Relaxed structures from a DFT study of the coincidence interface of NiAl(110) with N-terminated wurtzite AlN(000-1)

They can include metastable forms and reference structures, such as a clean host or a free molecule. Learned potentials proposed many of the starting structures, and made any amorphous part.

A periodic cell (Al98N44Ni54), relaxed in r2SCAN with the first 38 atoms held:
196
Lattice="0 8.0993 0 -11.4542 0 0 0.1889 -0.3385 24.4539" pbc="T T T"
Ni -6.597 8.049 1.074
Ni -9.502 3.937 1.153
Ni -3.758 8.055 1.189
Al -8.057 1.951 1.333
Al -5.173 1.978 1.309
Al -2.333 1.968 1.348
Ni -6.667 3.988 1.299
Ni -0.919 3.974 1.28
Ni -9.434 8.006 1.331
Al -10.942 1.941 1.362
Ni -3.819 4.003 1.351
Al -10.909 6.014 1.415
Al -8.055 6.006 1.37
Al -5.213 5.997 1.383
Al -2.33 6.007 1.429
Ni -0.866 8.038 1.365
N -7.737 2.589 22.646
N -10.871 3.323 22.625
N -3.589 7.029 22.637
N -6.723 7.764 22.622
N -9.821 0.411 22.699
N -1.492 1.144 22.728
N -4.626 1.876 22.7
N -2.55 4.085 22.667
N -5.661 4.83 22.693
N -8.753 5.549 22.69
N -0.423 6.28 22.674
Al -6.376 1.395 23.237
Al -10.5 5.043 23.24
Al -2.197 5.853 23.168
Al -5.343 6.617 23.239
Al -3.248 0.661 23.294
Al -9.485 2.189 23.27
Al -1.157 2.929 23.319
Al -7.391 4.315 23.334
Al -8.442 7.317 23.338
Al -0.101 -0.074 23.369
Al -4.289 3.639 23.361
Ni -6.62 1.984 3.349
Al -10.911 3.978 3.303
Al -8.077 3.98 3.308
Al -5.214 3.994 3.343
Al -2.337 3.992 3.333
Al -10.911 8.033 3.349
Al -8.022 8.037 3.305
Al -5.209 8.049 3.262
Al -2.362 8.044 3.314
Ni -9.48 1.934 3.352
Ni -3.783 1.986 3.375
Ni -0.915 1.955 3.377
Ni -9.463 6.011 3.409
Ni -6.634 6.001 3.414
Ni -3.796 6.022 3.378
Ni -0.892 6.014 3.383
Ni -6.608 -0.047 5.335
Ni -3.774 -0.047 5.339
Al -8.056 1.972 5.349
Ni -9.502 3.996 5.346
Ni -0.912 3.995 5.347
Ni -9.489 -0.051 5.368
Ni -0.927 -0.052 5.364
Al -10.943 1.973 5.359
Al -5.183 1.974 5.364
Al -2.348 1.976 5.375
Ni -6.622 4.001 5.383
Ni -3.766 4.002 5.381
Al -10.936 6.022 5.396
Al -8.057 6.025 5.404
Al -5.189 6.028 5.4
Al -2.343 6.025 5.388
Ni -9.521 1.978 7.32
Ni -6.597 1.98 7.323
Al -10.952 -0.04 7.379
Al -8.045 -0.049 7.37
Al -5.177 -0.046 7.396
Al -2.352 -0.037 7.414
Ni -3.745 1.99 7.41
Ni -0.949 1.99 7.388
Al -10.953 4.016 7.394
Al -8.076 4.011 7.369
Al -5.183 4.009 7.408
Al -2.339 4.014 7.418
Ni -9.518 6.045 7.41
Ni -6.606 6.015 7.411
Ni -3.746 6.03 7.432
Ni -0.941 6.053 7.424
Al -8.053 1.99 9.268
Ni -9.512 -0.039 9.366
Ni -6.604 -0.049 9.405
Ni -0.925 -0.023 9.424
Al -10.96 1.983 9.355
Al -5.197 1.991 9.4
Ni -9.493 4.018 9.395
Ni -6.651 4.027 9.391
Ni -3.803 4.022 9.448
Ni -0.925 4.018 9.447
Al -10.936 6.035 9.43
Al -8.072 6.049 9.399
Ni -3.73 -0.025 9.473
Al -2.332 5.994 9.533
Al -5.194 6.054 9.451
Al -2.348 2.037 9.552
Ni -9.45 1.982 11.206
Al -8.057 0.072 11.345
Ni -6.728 2.069 11.284
Al -10.834 -0.06 11.421
Al -10.923 3.943 11.37
Al -8.132 4.01 11.437
Al -5.268 4.066 11.423
Al -2.248 -0.065 11.474
Al -5.243 -0.004 11.453
Ni -0.796 1.888 11.529
Ni -2.393 3.966 11.478
Ni -9.46 6.059 11.492
Ni -6.713 6.125 11.473
Ni -3.909 1.998 11.55
Ni -0.795 5.973 11.557
Ni -3.781 6.071 11.551
Ni -3.676 -0.015 13.302
Al -10.384 2.036 13.337
Ni -0.856 3.693 13.289
Ni -0.641 -0.108 13.371
Al -5.758 1.954 13.378
Ni -4.019 3.841 13.394
Ni -6.808 4.35 13.35
Al -10.795 5.608 13.441
Al -2.286 5.828 13.445
Al -5.21 6.151 13.438
Al -8.094 6.462 13.391
Al -2.408 1.972 13.525
N -6.293 1.451 15.142
N -9.575 2.136 15.078
N -8.385 7.242 15.115
N -3.188 0.755 15.189
N -1.215 2.898 15.215
N -0.12 -0.052 15.277
N -4.264 3.652 15.344
N -7.405 4.374 15.252
N -10.538 5.186 15.278
N -2.198 5.866 15.347
N -5.303 6.572 15.287
Al -9.811 0.357 15.711
Al -7.774 2.608 15.654
Al -6.668 7.791 15.741
Al -10.905 3.384 15.752
Al -5.664 4.796 15.846
Al -3.557 7.081 15.815
Al -1.436 1.128 15.866
Al -4.577 1.903 15.859
Al -2.542 4.11 15.855
Al -8.765 5.528 15.857
Al -0.473 6.338 15.894
N -9.802 0.378 17.638
N -7.75 2.587 17.614
N -1.481 1.136 17.739
N -4.606 1.862 17.733
N -10.86 3.342 17.667
N -5.657 4.809 17.739
N -8.773 5.544 17.725
N -3.571 7.048 17.725
N -6.703 7.77 17.656
N -2.522 4.082 17.755
N -0.445 6.29 17.771
Al -9.478 2.138 18.236
Al -0.087 -0.046 18.303
Al -3.228 0.692 18.327
Al -6.372 1.422 18.258
Al -1.146 2.898 18.303
Al -4.276 3.631 18.307
Al -7.401 4.336 18.272
Al -10.518 5.092 18.299
Al -2.199 5.846 18.313
Al -5.328 6.579 18.27
Al -8.437 7.311 18.274
N -9.486 2.166 20.146
N -0.107 -0.019 20.202
N -3.235 0.722 20.216
N -6.367 1.446 20.162
N -1.157 2.913 20.192
N -4.29 3.653 20.201
N -7.407 4.374 20.177
N -10.516 5.116 20.194
N -2.199 5.867 20.213
N -5.336 6.6 20.173
N -8.457 7.332 20.171
Al -7.748 2.623 20.748
Al -10.863 3.352 20.744
Al -3.591 7.057 20.748
Al -6.715 7.787 20.736
Al -9.82 0.423 20.791
Al -1.486 1.164 20.813
Al -4.626 1.903 20.785
Al -2.544 4.096 20.772
Al -5.666 4.839 20.779
Al -8.767 5.572 20.777
Al -0.436 6.316 20.767

A periodic cell (Al98N44Ni54), relaxed in r2SCAN with the first 38 atoms held:
196
Lattice="0 8.0993 0 -11.4542 0 0 0.1889 -0.3385 24.4539" pbc="T T T"
Ni -6.597 8.049 1.074
Ni -9.502 3.937 1.153
Ni -3.758 8.055 1.189
Al -8.057 1.951 1.333
Al -5.173 1.978 1.309
Al -2.333 1.968 1.348
Ni -6.667 3.988 1.299
Ni -0.919 3.974 1.28
Ni -9.434 8.006 1.331
Al -10.942 1.941 1.362
Ni -3.819 4.003 1.351
Al -10.909 6.014 1.415
Al -8.055 6.006 1.37
Al -5.213 5.997 1.383
Al -2.33 6.007 1.429
Ni -0.866 8.038 1.365
N -7.737 2.589 22.646
N -10.871 3.323 22.625
N -3.589 7.029 22.637
N -6.723 7.764 22.622
N -9.821 0.411 22.699
N -1.492 1.144 22.728
N -4.626 1.876 22.7
N -2.55 4.085 22.667
N -5.661 4.83 22.693
N -8.753 5.549 22.69
N -0.423 6.28 22.674
Al -6.376 1.395 23.237
Al -10.5 5.043 23.24
Al -2.197 5.853 23.168
Al -5.343 6.617 23.239
Al -3.248 0.661 23.294
Al -9.485 2.189 23.27
Al -1.157 2.929 23.319
Al -7.391 4.315 23.334
Al -8.442 7.317 23.338
Al -0.101 -0.074 23.369
Al -4.289 3.639 23.361
Ni -6.617 1.982 3.346
Al -10.913 3.977 3.304
Al -8.075 3.979 3.307
Al -5.211 3.992 3.345
Al -2.336 3.99 3.335
Al -10.907 8.031 3.347
Al -8.02 8.035 3.304
Al -5.211 8.047 3.261
Al -2.363 8.042 3.313
Ni -9.478 1.934 3.35
Ni -3.784 1.982 3.373
Ni -0.915 1.952 3.374
Ni -9.462 6.009 3.409
Ni -6.632 5.999 3.415
Ni -3.796 6.02 3.379
Ni -0.892 6.013 3.383
Ni -6.607 -0.051 5.339
Ni -3.779 -0.053 5.331
Al -8.053 1.969 5.347
Ni -9.499 3.993 5.34
Ni -9.484 -0.055 5.367
Ni -0.923 -0.058 5.352
Al -10.94 1.97 5.355
Al -5.183 1.971 5.364
Al -2.346 1.97 5.372
Ni -6.62 3.999 5.38
Ni -3.762 3.997 5.389
Ni -0.915 3.99 5.357
Al -10.934 6.016 5.394
Al -8.055 6.02 5.404
Al -5.186 6.023 5.404
Al -2.343 6.021 5.391
Ni -9.515 1.979 7.316
Ni -6.597 1.98 7.323
Al -8.044 -0.055 7.368
Al -5.179 -0.052 7.399
Al -10.936 -0.047 7.363
Al -2.353 -0.043 7.398
Ni -3.746 1.987 7.405
Ni -0.941 1.986 7.383
Al -10.95 4.01 7.39
Al -8.072 4.005 7.37
Al -5.178 4.004 7.411
Al -2.336 4.008 7.429
Ni -9.515 6.031 7.412
Ni -6.605 6.003 7.414
Ni -3.741 6.024 7.442
Ni -0.937 6.044 7.429
Al -10.953 1.988 9.35
Al -8.055 1.985 9.27
Ni -9.501 -0.051 9.373
Ni -6.621 -0.061 9.406
Ni -0.863 -0.024 9.352
Al -5.197 1.989 9.398
Ni -9.497 4.012 9.394
Ni -6.639 4.015 9.391
Al -10.937 6.015 9.434
Al -8.07 6.035 9.402
Ni -3.774 -0.033 9.459
Al -2.338 1.929 9.532
Ni -3.755 4.014 9.48
Ni -0.955 4.006 9.467
Al -5.193 6.036 9.455
Al -2.315 6.088 9.547
Ni -9.459 1.973 11.209
Ni -6.729 2.054 11.284
Al -10.896 -0.085 11.393
Ni -2.21 -0.082 11.399
Al -5.235 -0.023 11.439
Al -8.066 0.066 11.354
Al -10.898 3.931 11.397
Al -8.128 4 11.439
Al -5.298 4.051 11.436
Ni -0.789 1.895 11.517
Ni -3.892 1.97 11.527
Al -2.393 3.953 11.502
Ni -9.467 6.053 11.49
Ni -6.718 6.116 11.478
Ni -0.808 5.923 11.585
Ni -3.781 6.043 11.551
Ni -3.638 -0.03 13.243
Al -10.407 1.995 13.334
Ni -0.891 3.733 13.317
Ni -0.677 -0.071 13.359
Al -5.738 1.914 13.369
Ni -4.015 3.837 13.39
Ni -6.806 4.357 13.36
Al -10.791 5.637 13.444
Al -5.203 6.179 13.447
Al -8.097 6.461 13.394
Al -2.38 1.903 13.511
Al -2.272 5.98 13.473
N -6.294 1.45 15.138
N -9.584 2.134 15.072
N -8.391 7.243 15.118
N -3.199 0.756 15.193
N -1.215 2.9 15.214
N -0.125 -0.051 15.266
N -4.265 3.656 15.346
N -7.409 4.374 15.253
N -10.545 5.186 15.275
N -5.313 6.569 15.3
N -2.204 5.882 15.366
Al -7.776 2.606 15.647
Al -9.816 0.358 15.712
Al -6.672 7.792 15.745
Al -10.904 3.383 15.757
Al -2.545 4.115 15.847
Al -5.667 4.795 15.85
Al -3.572 7.091 15.823
Al -1.444 1.129 15.868
Al -4.578 1.908 15.857
Al -8.768 5.528 15.857
Al -0.476 6.342 15.901
N -9.807 0.379 17.637
N -7.754 2.587 17.61
N -1.484 1.137 17.739
N -4.61 1.864 17.734
N -10.861 3.343 17.668
N -5.661 4.809 17.742
N -8.776 5.545 17.726
N -3.577 7.052 17.732
N -6.707 7.772 17.659
N -2.524 4.084 17.752
N -0.445 6.293 17.775
Al -9.479 2.138 18.236
Al -0.09 -0.044 18.307
Al -3.233 0.695 18.329
Al -6.375 1.424 18.258
Al -1.15 2.9 18.302
Al -4.277 3.633 18.305
Al -7.404 4.335 18.271
Al -10.52 5.093 18.302
Al -2.203 5.848 18.311
Al -5.333 6.58 18.272
Al -8.441 7.312 18.274
N -9.487 2.166 20.146
N -0.109 -0.017 20.204
N -3.237 0.724 20.217
N -6.369 1.447 20.163
N -1.159 2.914 20.192
N -4.291 3.654 20.2
N -7.409 4.375 20.177
N -10.518 5.116 20.196
N -2.2 5.868 20.212
N -5.338 6.601 20.175
N -8.459 7.333 20.171
Al -7.749 2.623 20.749
Al -10.865 3.352 20.745
Al -3.592 7.058 20.747
Al -6.717 7.788 20.736
Al -9.821 0.424 20.792
Al -1.488 1.165 20.814
Al -4.628 1.904 20.785
Al -2.545 4.098 20.771
Al -5.668 4.84 20.778
Al -8.768 5.573 20.778
Al -0.438 6.316 20.767

A periodic cell (Al98N44Ni54), relaxed in r2SCAN with the first 38 atoms held:
196
Lattice="0 8.0993 -0.001 -11.4542 0 -0.0102 0.2108 -0.3415 24.4568" pbc="T T T"
Ni -9.499 3.936 1.143
Ni -6.595 8.049 1.073
Ni -3.756 8.054 1.188
Al -8.054 1.951 1.333
Al -5.171 1.978 1.309
Al -2.331 1.967 1.348
Ni -6.665 3.988 1.299
Ni -0.917 3.974 1.281
Ni -9.432 8.006 1.32
Al -10.939 1.941 1.352
Ni -3.817 4.003 1.351
Al -10.906 6.013 1.404
Al -8.052 6.006 1.37
Al -5.211 5.997 1.383
Al -2.327 6.007 1.429
Ni -0.864 8.038 1.364
N -7.696 2.584 22.637
N -10.831 3.318 22.616
N -3.549 7.024 22.628
N -6.683 7.758 22.614
N -9.78 0.406 22.69
N -1.452 1.139 22.719
N -4.585 1.871 22.691
N -2.509 4.079 22.658
N -5.62 4.825 22.684
N -8.713 5.543 22.681
N -0.382 6.274 22.665
Al -6.334 1.389 23.228
Al -10.458 5.037 23.231
Al -2.155 5.847 23.159
Al -5.301 6.611 23.23
Al -3.206 0.655 23.285
Al -9.443 2.183 23.261
Al -1.116 2.924 23.31
Al -7.35 4.309 23.325
Al -8.4 7.311 23.33
Al -0.059 -0.08 23.371
Al -4.247 3.633 23.352
Ni -9.474 1.93 3.338
Ni -6.617 1.978 3.348
Al -10.91 3.973 3.295
Al -8.071 3.974 3.308
Al -5.207 3.987 3.349
Al -2.334 3.986 3.338
Al -10.905 8.027 3.337
Al -8.018 8.03 3.304
Al -5.205 8.043 3.262
Al -2.359 8.038 3.313
Ni -0.911 1.949 3.376
Ni -3.779 1.979 3.376
Ni -9.457 6.005 3.398
Ni -6.629 5.993 3.416
Ni -3.792 6.015 3.382
Ni -0.89 6.009 3.385
Ni -6.604 -0.065 5.333
Ni -3.768 -0.066 5.34
Al -10.933 1.958 5.344
Ni -9.494 3.981 5.327
Ni -9.483 -0.068 5.36
Ni -0.92 -0.067 5.355
Al -8.051 1.956 5.352
Al -5.181 1.959 5.36
Al -2.341 1.959 5.373
Ni -6.619 3.986 5.39
Ni -3.756 3.984 5.403
Ni -0.91 3.977 5.36
Al -10.928 6.004 5.384
Al -8.054 6.007 5.409
Al -5.185 6.009 5.403
Al -2.333 6.007 5.394
Ni -9.519 1.947 7.314
Ni -6.585 1.954 7.323
Al -10.941 -0.067 7.367
Al -8.04 -0.078 7.369
Al -5.171 -0.073 7.394
Al -2.344 -0.067 7.409
Ni -3.745 1.969 7.395
Ni -0.931 1.958 7.376
Al -10.944 3.986 7.381
Al -8.073 3.986 7.373
Al -5.181 3.984 7.423
Ni -9.525 6.015 7.413
Ni -6.601 5.984 7.417
Ni -3.739 5.997 7.424
Ni -0.912 6.023 7.432
Al -2.316 3.988 7.452
Al -8.041 1.955 9.256
Ni -9.519 -0.074 9.357
Ni -6.595 -0.086 9.395
Ni -0.886 -0.057 9.412
Al -10.957 1.982 9.363
Al -5.197 1.97 9.405
Ni -9.493 3.969 9.36
Ni -6.664 4.005 9.416
Al -8.073 6.018 9.401
Ni -3.744 -0.048 9.471
Al -2.336 1.961 9.476
Ni -3.774 3.989 9.49
Ni -0.886 3.977 9.523
Al -10.917 5.963 9.479
Al -5.181 6.017 9.455
Al -2.314 6.005 9.49
Ni -9.438 1.936 11.158
Al -8.051 0.055 11.332
Ni -6.751 2.067 11.292
Al -10.837 -0.059 11.429
Al -5.257 -0.029 11.45
Al -5.306 4.039 11.445
Al -2.232 -0.075 11.453
Ni -0.805 1.908 11.494
Ni -3.883 1.963 11.53
Ni -10.793 3.928 11.491
Al -2.356 3.946 11.494
Al -8.242 3.998 11.479
Ni -9.44 6.115 11.493
Ni -6.713 6.095 11.463
Ni -0.811 5.945 11.567
Ni -3.746 6.034 11.554
Ni -3.682 -0.057 13.279
Al -10.32 2.19 13.271
Ni -0.916 3.623 13.341
Ni -6.824 4.35 13.349
Ni -0.671 -0.057 13.367
Al -5.743 1.947 13.371
Ni -3.984 3.842 13.388
Al -10.735 5.41 13.377
Al -5.199 6.126 13.434
Al -8.078 6.492 13.381
Al -2.244 5.918 13.49
Al -2.439 1.89 13.566
N -9.542 2.159 15.044
N -6.261 1.456 15.132
N -8.355 7.253 15.104
N -3.161 0.764 15.175
N -1.182 2.908 15.244
N -7.369 4.377 15.248
N -10.498 5.171 15.241
N -0.095 -0.045 15.264
N -4.225 3.66 15.342
N -5.273 6.574 15.273
N -2.163 5.88 15.361
Al -7.741 2.613 15.643
Al -9.786 0.376 15.67
Al -6.636 7.795 15.731
Al -10.869 3.382 15.761
Al -5.629 4.799 15.84
Al -8.733 5.532 15.839
Al -3.531 7.089 15.813
Al -1.397 1.131 15.866
Al -4.55 1.914 15.851
Al -2.508 4.117 15.855
Al -0.42 6.341 15.864
N -9.767 0.385 17.611
N -7.715 2.589 17.604
N -6.667 7.772 17.646
N -1.447 1.136 17.735
N -4.572 1.865 17.726
N -10.821 3.342 17.668
N -5.622 4.813 17.732
N -8.74 5.547 17.71
N -0.4 6.29 17.75
N -3.538 7.054 17.718
N -2.487 4.086 17.755
Al -6.337 1.424 18.249
Al -9.44 2.136 18.229
Al -0.047 -0.047 18.298
Al -3.194 0.696 18.322
Al -1.111 2.899 18.296
Al -4.24 3.635 18.3
Al -7.367 4.339 18.26
Al -10.48 5.094 18.292
Al -2.158 5.851 18.299
Al -5.294 6.581 18.264
Al -8.405 7.315 18.256
N -9.447 2.163 20.138
N -0.067 -0.021 20.2
N -3.198 0.721 20.21
N -6.329 1.444 20.154
N -1.119 2.911 20.186
N -4.253 3.652 20.194
N -7.37 4.374 20.167
N -10.478 5.115 20.186
N -2.159 5.868 20.201
N -5.298 6.599 20.165
N -8.42 7.331 20.156
Al -7.709 2.621 20.739
Al -10.824 3.35 20.735
Al -3.552 7.055 20.738
Al -6.678 7.785 20.726
Al -9.782 0.42 20.782
Al -1.446 1.161 20.803
Al -4.588 1.901 20.777
Al -2.505 4.096 20.761
Al -5.629 4.838 20.77
Al -8.728 5.572 20.768
Al -0.397 6.315 20.758

A periodic cell (Al98N44Ni54), relaxed in r2SCAN with the first 38 atoms held:
196
Lattice="0 8.0993 0 -11.4542 0 0 0.2327 -0.3445 24.4566" pbc="T T T"
Ni -6.595 8.049 1.074
Ni -9.499 3.936 1.153
Ni -3.756 8.054 1.189
Al -8.054 1.951 1.333
Al -5.171 1.978 1.309
Al -2.331 1.967 1.348
Ni -6.665 3.988 1.299
Ni -0.917 3.974 1.281
Ni -9.432 8.006 1.331
Al -10.939 1.941 1.362
Ni -3.817 4.003 1.351
Al -10.906 6.013 1.415
Al -8.052 6.006 1.37
Al -5.211 5.997 1.383
Al -2.327 6.007 1.429
Ni -0.864 8.038 1.365
N -7.696 2.584 22.648
N -10.831 3.318 22.627
N -3.549 7.024 22.639
N -6.683 7.758 22.625
N -9.78 0.406 22.702
N -1.452 1.139 22.73
N -4.585 1.871 22.702
N -2.51 4.079 22.669
N -5.62 4.825 22.696
N -8.713 5.543 22.693
N -0.382 6.274 22.676
Al -6.334 1.389 23.239
Al -10.458 5.037 23.242
Al -2.155 5.847 23.171
Al -5.301 6.611 23.241
Al -3.206 0.655 23.296
Al -9.443 2.183 23.272
Al -1.116 2.924 23.321
Al -7.35 4.309 23.336
Al -8.4 7.311 23.341
Al -0.059 -0.08 23.371
Al -4.247 3.633 23.363
Al -5.205 -0.043 3.264
Al -2.356 -0.047 3.317
Ni -9.469 1.943 3.348
Ni -6.614 1.991 3.347
Al -10.903 3.988 3.306
Al -8.067 3.988 3.31
Al -5.207 4.002 3.349
Al -2.332 4.002 3.339
Al -8.013 8.044 3.306
Ni -3.778 1.994 3.376
Ni -0.906 1.965 3.373
Ni -9.452 6.02 3.412
Ni -6.627 6.008 3.415
Ni -3.791 6.03 3.382
Ni -0.885 6.027 3.387
Al -10.9 8.042 3.351
Ni -6.6 -0.033 5.341
Ni -3.772 -0.029 5.341
Ni -9.48 4.014 5.345
Ni -9.467 -0.036 5.375
Ni -0.91 -0.032 5.361
Al -10.921 1.991 5.354
Al -8.04 1.989 5.354
Al -5.182 1.992 5.36
Al -2.339 1.994 5.365
Ni -6.614 4.019 5.393
Ni -3.76 4.021 5.403
Ni -0.899 4.016 5.353
Al -10.916 6.038 5.398
Al -8.044 6.041 5.414
Al -5.185 6.044 5.406
Al -2.33 6.042 5.391
Ni -9.49 1.995 7.324
Ni -6.577 2.009 7.334
Al -10.923 -0.021 7.382
Al -8.019 -0.025 7.388
Al -5.175 -0.023 7.406
Al -2.342 -0.023 7.395
Ni -3.75 2.016 7.387
Ni -0.929 1.994 7.355
Al -10.93 4.035 7.388
Al -8.061 4.038 7.388
Al -5.177 4.036 7.437
Al -2.313 4.037 7.431
Ni -6.595 6.033 7.431
Ni -3.742 6.043 7.422
Ni -9.5 6.072 7.433
Ni -0.903 6.066 7.424
Al -10.961 2.044 9.325
Al -8.019 2.026 9.284
Ni -9.482 -0.009 9.382
Ni -0.893 -0.01 9.399
Al -5.164 2.049 9.419
Al -2.329 2.034 9.444
Ni -9.479 4.044 9.387
Ni -6.658 4.079 9.444
Al -8.047 6.093 9.428
Ni -6.575 0.002 9.457
Ni -3.734 0.015 9.454
Ni -0.898 4.043 9.475
Ni -3.735 4.062 9.496
Al -10.911 6.024 9.481
Al -5.17 6.091 9.469
Al -2.309 6.078 9.484
Ni -9.508 2.021 11.119
Ni -6.673 2.16 11.314
Al -10.847 0.013 11.392
Al -2.249 0.039 11.443
Al -8.039 0.188 11.417
Ni -0.831 2.008 11.44
Al -5.265 4.139 11.443
Al -5.169 0.082 11.485
Ni -3.758 2.106 11.528
Ni -10.879 3.996 11.492
Al -8.272 4.062 11.525
Al -2.237 4.103 11.532
Ni -9.431 6.186 11.483
Ni -6.681 6.2 11.504
Ni -3.73 6.126 11.567
Ni -0.803 6.115 11.564
Al -10.571 2.118 13.217
Ni -8.202 2.174 13.179
Ni -0.676 0.12 13.341
Al -10.748 5.405 13.308
Ni -3.56 0.309 13.384
Al -5.685 1.983 13.436
Ni -3.978 3.901 13.388
Ni -6.824 4.344 13.359
Al -8.075 6.545 13.392
Al -2.023 2.291 13.515
Al -5.174 6.22 13.451
Al -2.266 6.154 13.463
N -9.534 2.153 14.967
N -8.368 7.244 15.132
N -6.254 1.44 15.203
N -1.201 2.848 15.203
N -10.544 5.134 15.173
N -0.105 -0.052 15.256
N -3.205 0.685 15.33
N -4.241 3.634 15.344
N -7.377 4.388 15.281
N -2.169 5.855 15.315
N -5.279 6.557 15.303
Al -9.795 0.368 15.658
Al -7.715 2.621 15.684
Al -10.896 3.36 15.737
Al -2.515 4.094 15.834
Al -8.765 5.517 15.828
Al -0.434 6.328 15.847
Al -6.639 7.779 15.768
Al -1.453 1.087 15.874
Al -4.532 1.881 15.897
Al -5.633 4.79 15.851
Al -3.551 7.045 15.873
N -9.775 0.381 17.605
N -7.727 2.58 17.625
N -10.833 3.324 17.64
N -2.486 4.068 17.74
N -5.63 4.796 17.746
N -8.765 5.535 17.703
N -0.407 6.271 17.737
N -6.674 7.754 17.677
N -1.451 1.112 17.754
N -4.578 1.856 17.77
N -3.542 7.009 17.768
Al -9.452 2.125 18.236
Al -0.053 -0.062 18.286
Al -3.198 0.672 18.333
Al -6.342 1.412 18.269
Al -1.12 2.874 18.296
Al -4.243 3.625 18.314
Al -7.38 4.335 18.266
Al -10.494 5.076 18.293
Al -2.155 5.824 18.318
Al -5.303 6.559 18.293
Al -8.42 7.303 18.259
N -9.456 2.157 20.144
N -0.068 -0.035 20.193
N -3.201 0.709 20.224
N -6.338 1.439 20.172
N -1.122 2.901 20.188
N -4.252 3.648 20.208
N -7.378 4.369 20.174
N -10.484 5.102 20.188
N -2.155 5.853 20.216
N -5.305 6.59 20.188
N -8.429 7.323 20.163
Al -7.716 2.617 20.749
Al -10.831 3.341 20.747
Al -3.554 7.044 20.748
Al -6.686 7.779 20.738
Al -9.787 0.413 20.791
Al -1.449 1.15 20.81
Al -4.591 1.894 20.785
Al -2.505 4.086 20.776
Al -5.634 4.829 20.783
Al -8.735 5.565 20.777
Al -0.397 6.305 20.771
